Relaxed surfaces of NaZr4Se6Te2 (C2/m)

Miller indices refer to the conventional cell with roughly a = 13.4 Å, b = 7.7 Å, c = 8.3 Å, beta = 117.4°. A slab's termination, or an adsorbate's site, needn't be the most stable one. Unless it was free, the lattice is the bulk crystal's, which may come from another functional.

A (001) slab (4 Na, 24 Se, 8 Te and 16 Zr atoms), relaxed in RPBE:
52
Lattice="7.745 0 0 -0.0045 13.4121 0 0 0 30.8774" pbc="T T F"
Na 0.083 13.374 8
Te 6.225 5.362 9.547
Te 2.389 12.042 9.543
Se 4.287 2.009 9.882
Se 0.412 2.061 9.888
Se 2.333 5.359 9.877
Se 0.406 8.72 9.875
Se 4.282 8.722 9.874
Se 6.181 12.045 9.889
Zr 4.276 4.27 11.436
Zr 2.358 7.589 11.417
Zr 6.207 7.596 11.43
Zr 2.355 0.904 11.458
Zr 6.21 0.907 11.478
Zr 0.411 4.296 11.476
Zr 0.41 10.933 11.451
Zr 4.278 10.905 11.483
Se 6.217 3.141 13.037
Se 0.408 6.499 13.043
Se 4.283 6.485 13.008
Se 2.339 9.827 13.041
Se 0.413 13.187 12.995
Se 4.277 13.178 13.032
Te 2.336 3.139 13.359
Te 6.213 9.836 13.367
Na 4.678 1.792 15.429
Na 0.816 8.446 15.448
Te 7.027 0.402 17.511
Te 3.158 7.1 17.519
Se 3.156 0.411 17.836
Se 5.087 3.739 17.834
Se 7.023 7.097 17.841
Se 1.214 10.472 17.845
Se 1.212 3.753 17.869
Se 5.077 10.464 17.883
Zr 7.033 2.642 19.447
Zr 5.084 5.942 19.401
Zr 1.219 5.968 19.441
Zr 3.14 9.334 19.419
Zr 7.03 9.331 19.4
Zr 1.212 12.746 19.395
Zr 5.081 12.718 19.427
Zr 3.137 2.65 19.46
Se 1.213 1.516 21.003
Se 5.089 1.519 21.002
Se 3.162 4.879 21
Se 1.207 8.229 20.996
Se 5.082 8.178 20.99
Se 7.054 11.605 20.988
Te 7.015 4.877 21.331
Te 3.101 11.609 21.335
Na 5.407 10.276 22.877

A (001) slab with H added as an adsorbate (1 H, 4 Na, 24 Se, 8 Te and 16 Zr atoms), relaxed in RPBE with the first 27 atoms held:
53
Lattice="7.745 0 0 -0.0045 13.4121 0 0 0 30.8774" pbc="T T F"
Na 0.083 13.374 6.75
Te 6.225 5.362 8.297
Te 2.389 12.042 8.293
Se 4.287 2.009 8.632
Se 0.412 2.061 8.638
Se 2.333 5.359 8.627
Se 0.406 8.72 8.625
Se 4.282 8.722 8.624
Se 6.181 12.045 8.639
Zr 2.355 0.904 10.208
Zr 6.21 0.907 10.228
Zr 0.411 4.296 10.226
Zr 4.276 4.27 10.186
Zr 2.358 7.589 10.167
Zr 6.207 7.596 10.18
Zr 0.41 10.933 10.201
Zr 4.278 10.905 10.233
Se 0.413 13.187 11.745
Se 6.217 3.141 11.787
Se 0.408 6.499 11.793
Se 4.283 6.485 11.758
Se 2.339 9.827 11.791
Se 4.277 13.178 11.782
Te 2.336 3.139 12.109
Te 6.213 9.836 12.117
Na 4.678 1.792 14.179
Na 0.816 8.446 14.198
Te 7 0.47 16.211
Te 3.088 7.111 16.307
Se 3.108 0.481 16.54
Se 1.179 3.846 16.61
Se 5.047 3.801 16.557
Se 7 7.123 16.615
Se 1.169 10.52 16.553
Se 5.029 10.504 16.606
Zr 3.077 9.359 18.132
Zr 6.986 9.368 18.11
Zr 1.172 12.806 18.095
Zr 5.052 12.794 18.112
Zr 3.075 2.719 18.185
Zr 7.023 2.747 18.156
Zr 5.046 5.983 18.15
Zr 1.156 6.014 18.347
Se 1.166 1.544 19.715
Se 5.045 1.551 19.693
Se 5.033 8.242 19.717
Se 7.01 11.676 19.679
Se 3.187 4.866 19.777
Se 1.157 8.415 19.765
Te 3.071 11.676 20.017
Te 6.832 4.805 20.138
H 0.934 6.026 20.198
Na 5.369 10.364 21.587

A (001) slab with H added as an adsorbate (1 H, 4 Na, 24 Se, 8 Te and 16 Zr atoms), relaxed in RPBE with the first 27 atoms held:
53
Lattice="7.745 0 0 -0.0045 13.4121 0 0 0 30.8774" pbc="T T F"
Na 0.083 13.374 6.75
Te 6.225 5.362 8.297
Te 2.389 12.042 8.293
Se 4.287 2.009 8.632
Se 0.412 2.061 8.638
Se 2.333 5.359 8.627
Se 0.406 8.72 8.625
Se 4.282 8.722 8.624
Se 6.181 12.045 8.639
Zr 2.355 0.904 10.208
Zr 6.21 0.907 10.228
Zr 0.411 4.296 10.226
Zr 4.276 4.27 10.186
Zr 2.358 7.589 10.167
Zr 6.207 7.596 10.18
Zr 0.41 10.933 10.201
Zr 4.278 10.905 10.233
Se 0.413 13.187 11.745
Se 6.217 3.141 11.787
Se 0.408 6.499 11.793
Se 4.283 6.485 11.758
Se 2.339 9.827 11.791
Se 4.277 13.178 11.782
Te 2.336 3.139 12.109
Te 6.213 9.836 12.117
Na 4.678 1.792 14.179
Na 0.816 8.446 14.198
Te 3.148 7.104 16.222
Te 6.961 0.425 16.314
Se 1.205 3.841 16.467
Se 3.171 0.419 16.622
Se 5.071 3.768 16.562
Se 7.006 7.106 16.553
Se 5.065 10.359 16.553
Se 1.199 10.46 16.599
Zr 3.008 2.806 18.103
Zr 7.126 2.845 18.111
Zr 5.069 5.979 18.135
Zr 5.032 12.45 18.104
Zr 1.188 12.764 18.096
Zr 1.213 6.052 18.18
Zr 3.101 9.253 18.176
Zr 7.033 9.278 18.152
Se 5.085 1.519 19.527
Se 1.195 1.572 19.681
Se 3.141 4.896 19.742
Se 7.029 11.604 19.719
Se 1.179 8.24 19.797
Se 5.066 8.169 19.753
Te 7.004 4.909 20.084
Te 3.068 11.597 20.072
H 5.075 1.621 21.007
Na 5.389 10.269 21.604

A (001) slab with H added as an adsorbate (1 H, 4 Na, 24 Se, 8 Te and 16 Zr atoms), relaxed in RPBE with the first 27 atoms held:
53
Lattice="7.745 0 0 -0.0045 13.4121 0 0 0 30.8774" pbc="T T F"
Na 0.083 13.374 6.75
Te 6.225 5.362 8.297
Te 2.389 12.042 8.293
Se 4.287 2.009 8.632
Se 0.412 2.061 8.638
Se 2.333 5.359 8.627
Se 0.406 8.72 8.625
Se 4.282 8.722 8.624
Se 6.181 12.045 8.639
Zr 2.355 0.904 10.208
Zr 6.21 0.907 10.228
Zr 0.411 4.296 10.226
Zr 4.276 4.27 10.186
Zr 2.358 7.589 10.167
Zr 6.207 7.596 10.18
Zr 0.41 10.933 10.201
Zr 4.278 10.905 10.233
Se 0.413 13.187 11.745
Se 6.217 3.141 11.787
Se 0.408 6.499 11.793
Se 4.283 6.485 11.758
Se 2.339 9.827 11.791
Se 4.277 13.178 11.782
Te 2.336 3.139 12.109
Te 6.213 9.836 12.117
Na 4.678 1.792 14.179
Na 0.816 8.446 14.198
Te 3.182 7.046 16.233
Te 7.009 0.448 16.261
Se 3.153 0.414 16.56
Se 1.205 3.72 16.635
Se 5.107 3.696 16.568
Se 7.032 7.075 16.558
Se 1.224 10.479 16.576
Se 5.089 10.468 16.592
Zr 5.152 5.853 18.133
Zr 1.241 5.951 18.142
Zr 3.166 9.269 18.097
Zr 7.043 9.325 18.096
Zr 1.175 12.814 18.111
Zr 3.146 2.654 18.204
Zr 5.073 12.725 18.158
Zr 7.021 2.666 18.308
Se 3.172 4.889 19.741
Se 1.228 8.23 19.696
Se 5.091 8.187 19.685
Se 7.057 11.583 19.692
Se 1.306 1.448 19.786
Se 5.05 1.474 19.771
Te 3.096 11.569 20.003
Te 7.018 5.058 20.147
H 7.296 3.001 20.153
Na 5.386 10.278 21.585

A (001) slab with H added as an adsorbate (1 H, 4 Na, 24 Se, 8 Te and 16 Zr atoms), relaxed in RPBE with the first 27 atoms held:
53
Lattice="7.745 0 0 -0.0045 13.4121 0 0 0 30.8774" pbc="T T F"
Na 0.083 13.374 6.75
Te 6.225 5.362 8.297
Te 2.389 12.042 8.293
Se 4.287 2.009 8.632
Se 0.412 2.061 8.638
Se 2.333 5.359 8.627
Se 0.406 8.72 8.625
Se 4.282 8.722 8.624
Se 6.181 12.045 8.639
Zr 2.355 0.904 10.208
Zr 6.21 0.907 10.228
Zr 0.411 4.296 10.226
Zr 4.276 4.27 10.186
Zr 2.358 7.589 10.167
Zr 6.207 7.596 10.18
Zr 0.41 10.933 10.201
Zr 4.278 10.905 10.233
Se 0.413 13.187 11.745
Se 6.217 3.141 11.787
Se 0.408 6.499 11.793
Se 4.283 6.485 11.758
Se 2.339 9.827 11.791
Se 4.277 13.178 11.782
Te 2.336 3.139 12.109
Te 6.213 9.836 12.117
Na 4.678 1.792 14.179
Na 0.816 8.446 14.198
Te 7.067 0.403 16.041
Te 3.208 7.135 16.251
Se 1.223 3.72 16.605
Se 5.172 3.706 16.572
Se 7.068 7.107 16.551
Se 1.248 10.548 16.614
Se 5.146 10.539 16.649
Se 3.202 0.375 16.664
Zr 3.173 2.634 18.132
Zr 1.265 5.947 18.133
Zr 5.136 5.902 18.094
Zr 7.079 9.334 18.12
Zr 3.191 9.425 18.138
Zr 7.087 2.451 18.233
Zr 5.313 12.833 18.239
Zr 1.083 12.865 18.213
H 7.088 0.408 18.656
Se 3.211 4.911 19.686
Se 1.278 8.216 19.681
Se 5.115 8.166 19.669
Se 1.359 1.611 19.844
Se 5.048 1.603 19.822
Se 7.108 11.474 19.844
Te 7.062 4.851 20.003
Te 3.158 11.675 20.017
Na 5.267 10.196 21.639

A (001) slab with N added as an adsorbate (1 N, 4 Na, 24 Se, 8 Te and 16 Zr atoms), relaxed in RPBE with the first 27 atoms held:
53
Lattice="7.745 0 0 -0.0045 13.4121 0 0 0 30.8774" pbc="T T F"
Na 0.083 13.374 6.75
Te 6.225 5.362 8.297
Te 2.389 12.042 8.293
Se 4.287 2.009 8.632
Se 0.412 2.061 8.638
Se 2.333 5.359 8.627
Se 0.406 8.72 8.625
Se 4.282 8.722 8.624
Se 6.181 12.045 8.639
Zr 2.355 0.904 10.208
Zr 6.21 0.907 10.228
Zr 0.411 4.296 10.226
Zr 4.276 4.27 10.186
Zr 2.358 7.589 10.167
Zr 6.207 7.596 10.18
Zr 0.41 10.933 10.201
Zr 4.278 10.905 10.233
Se 0.413 13.187 11.745
Se 6.217 3.141 11.787
Se 0.408 6.499 11.793
Se 4.283 6.485 11.758
Se 2.339 9.827 11.791
Se 4.277 13.178 11.782
Te 2.336 3.139 12.109
Te 6.213 9.836 12.117
Na 4.678 1.792 14.179
Na 0.816 8.446 14.198
Te 6.771 0.421 16.338
Te 3.028 7.293 16.435
Se 3.062 0.557 16.538
Se 1.088 10.46 16.546
Se 4.958 3.822 16.631
Se 6.9 7.139 16.624
Se 1.052 3.835 16.66
Se 4.939 10.534 16.675
Zr 1.14 12.774 18.041
Zr 6.884 9.417 18.094
Zr 2.994 2.717 18.224
Zr 6.869 2.688 18.223
Zr 1.097 6.022 18.23
Zr 4.938 6.043 18.203
Zr 3.014 9.663 18.443
Zr 4.746 12.692 18.386
N 2.858 11.768 18.85
Se 1.073 1.492 19.718
Se 6.999 11.687 19.686
Se 4.914 1.586 19.804
Se 3.022 4.932 19.793
Se 1.063 8.315 19.809
Se 5.006 8.255 19.774
Te 6.887 4.908 20.112
Te 3.326 11.468 20.9
Na 6.862 9.55 21.614

A (001) slab (4 Na, 24 Se, 8 Te and 16 Zr atoms), relaxed in RPBE with the first 27 atoms held:
52
Lattice="7.745 0 0 -0.0045 13.4121 0 0 0 30.8774" pbc="T T F"
Na 0.083 13.374 6.75
Te 6.225 5.362 8.297
Te 2.389 12.042 8.293
Se 4.287 2.009 8.632
Se 0.412 2.061 8.638
Se 2.333 5.359 8.627
Se 0.406 8.72 8.625
Se 4.282 8.722 8.624
Se 6.181 12.045 8.639
Zr 2.355 0.904 10.208
Zr 6.21 0.907 10.228
Zr 0.411 4.296 10.226
Zr 4.276 4.27 10.186
Zr 2.358 7.589 10.167
Zr 6.207 7.596 10.18
Zr 0.41 10.933 10.201
Zr 4.278 10.905 10.233
Se 0.413 13.187 11.745
Se 6.217 3.141 11.787
Se 0.408 6.499 11.793
Se 4.283 6.485 11.758
Se 2.339 9.827 11.791
Se 4.277 13.178 11.782
Te 2.336 3.139 12.109
Te 6.213 9.836 12.117
Na 4.678 1.792 14.179
Na 0.816 8.446 14.198
Te 7.004 0.437 16.274
Te 3.133 7.139 16.265
Se 3.127 0.454 16.587
Se 1.185 3.773 16.618
Se 5.063 3.771 16.594
Se 6.998 7.12 16.562
Se 1.195 10.52 16.554
Se 5.045 10.527 16.578
Zr 5.059 5.992 18.143
Zr 3.128 9.414 18.143
Zr 6.979 9.39 18.058
Zr 3.115 2.677 18.217
Zr 7.004 2.66 18.205
Zr 1.196 5.98 18.163
Zr 1.2 12.759 18.162
Zr 5.042 12.756 18.185
Se 3.135 4.924 19.743
Se 1.19 8.264 19.709
Se 5.057 8.257 19.708
Se 7.001 11.611 19.727
Se 1.189 1.537 19.76
Se 5.062 1.55 19.764
Te 6.989 4.919 20.072
Te 3.114 11.611 20.072
Na 7.009 9.358 21.577
